Relaxed crystal structures

Rb3Se2S (P-62m), relaxed in r2SCAN:
{"group": "P-62m", "cell": {"a": 9.161, "c": 6.239}, "sites": [["Rb", "3f", 0.2988, 0, 0], ["Rb", "3g", 0.6524, 0, 0.5], ["Se", "4h", "1/3", "2/3", 0.1937], ["S", "2e", 0, 0, 0.3294]]}
